Relaxed structures from a DFT study of a free-standing 0.44 nm thick (100) film of CoSi (P213); 8 atomic layers, both faces Co/Si-terminated and cut 0.87 Å above the next Co/Si layer

They can include metastable forms, forms that only their symmetry keeps from distorting, and reference structures, such as a clean host or a free molecule. Many lattices were held, and may come from another functional.

A film (4 Co and 4 Si atoms), relaxed in PBEsol:
8
Lattice="4.3833 0 0 0 4.3833 0 0 0 18.1" pbc="T T F"
Si 0.699 1.601 7.637
Co 1.515 3.768 7.685
Si 3.7 3.71 8.234
Co 2.853 1.531 8.378
Co 0.661 0.661 9.722
Si 1.508 2.865 9.866
Co 3.706 2.807 10.415
Si 2.891 0.591 10.463

A film (4 Co and 4 Si atoms), relaxed in r2SCAN:
8
Lattice="4.3833 0 0 0 4.3833 0 0 0 18.1" pbc="T T F"
Si 0.697 1.611 7.645
Co 1.515 3.776 7.684
Si 3.701 3.714 8.228
Co 2.854 1.537 8.381
Co 0.663 0.654 9.719
Si 1.509 2.861 9.872
Co 3.706 2.799 10.416
Si 2.889 0.581 10.455

A film (4 Co and 4 Si atoms, net moment 1.6 μB), relaxed in r2SCAN:
8
Lattice="4.3833 0 0 0 4.3833 0 0 0 18.1" pbc="T T F"
Si 0.694 1.589 7.601
Co 1.522 3.77 7.634
Si 3.707 3.728 8.238
Co 2.843 1.56 8.385
Co 0.651 0.632 9.715
Si 1.516 2.847 9.862
Si 2.885 0.603 10.499
Co 3.714 2.805 10.466
